Relaxed surfaces of KBaBiB2O6 (C2/m)

Miller indices refer to the conventional cell with roughly a = 9.4 Å, b = 5.5 Å, c = 12.6 Å, beta = 105.5°. A slab's termination, or an adsorbate's site, needn't be the most stable one. Unless it was free, the lattice is the bulk crystal's, which may come from another functional.

A (001) slab (4 B, 2 Ba, 2 Bi, 2 K and 12 O atoms), relaxed in r2SCAN+rVV10:
22
Lattice="5.4276 0 0 -2.6613 4.7304 0 0 0 26.2397" pbc="T T F"
K -2.337 4.541 8.003
O 3.065 0.003 8.45
O 4.267 2.058 8.45
B 3.129 1.344 8.762
O 2.069 1.964 9.407
Bi 0.181 3.068 9.967
O -1.465 4.031 11.585
O -0.001 1.381 11.722
O 1.562 4.054 11.722
B -2.654 4.726 11.653
Ba 2.727 1.579 12.207
Ba 0.039 3.151 14.033
O 1.205 0.676 14.517
O 2.768 3.349 14.517
B 5.42 0.004 14.587
O 4.231 0.7 14.655
Bi 2.586 1.662 16.273
O 0.697 2.766 16.833
B -0.362 3.386 17.477
O -1.501 2.673 17.79
O -0.299 4.728 17.79
K 5.103 0.19 18.237

A (001) slab (8 B, 4 Ba, 4 Bi, 4 K and 24 O atoms), relaxed in r2SCAN+rVV10 with the first 24 atoms held:
44
Lattice="5.4276 0 0 -2.6613 4.7304 0 0 0 38.4159" pbc="T T F"
Ba 2.735 1.575 12.201
Ba 0.032 3.155 14.039
O 1.195 0.681 14.528
O 2.759 3.355 14.528
B 5.409 0.011 14.592
O 4.221 0.706 14.635
Bi 2.578 1.666 16.262
O 0.677 2.778 16.81
B -0.361 3.385 17.497
O 2.364 0 17.812
O -1.503 2.67 17.812
K 5.132 0.173 18.34
K 2.797 1.538 20.076
O 0.138 1.711 20.604
O 1.343 3.771 20.604
B 0.201 3.056 20.919
O -0.837 3.664 21.606
Bi 5.351 0.045 22.154
O 3.708 1.006 23.781
B 2.52 1.701 23.823
O 1.306 1.03 23.888
O 2.508 3.087 23.888
Ba -0.192 3.286 24.377
Ba 5.194 0.136 26.215
K -2.327 4.535 8.002
O -1.153 2.053 8.451
O 0.412 4.728 8.451
B 3.136 1.34 8.761
O 2.075 1.961 9.402
Bi 0.189 3.064 9.968
O -1.459 4.027 11.589
O 0.005 1.378 11.721
O 1.568 4.05 11.721
B -2.647 4.722 11.653
O 2.496 0.334 26.695
O 3.699 2.391 26.695
B 2.487 1.72 26.763
O 1.299 2.415 26.827
Bi -0.349 3.378 28.448
O -2.235 4.481 29.014
B 4.793 0.371 29.655
O -0.572 1.713 29.965
O 0.993 4.389 29.965
K 2.167 1.907 30.413
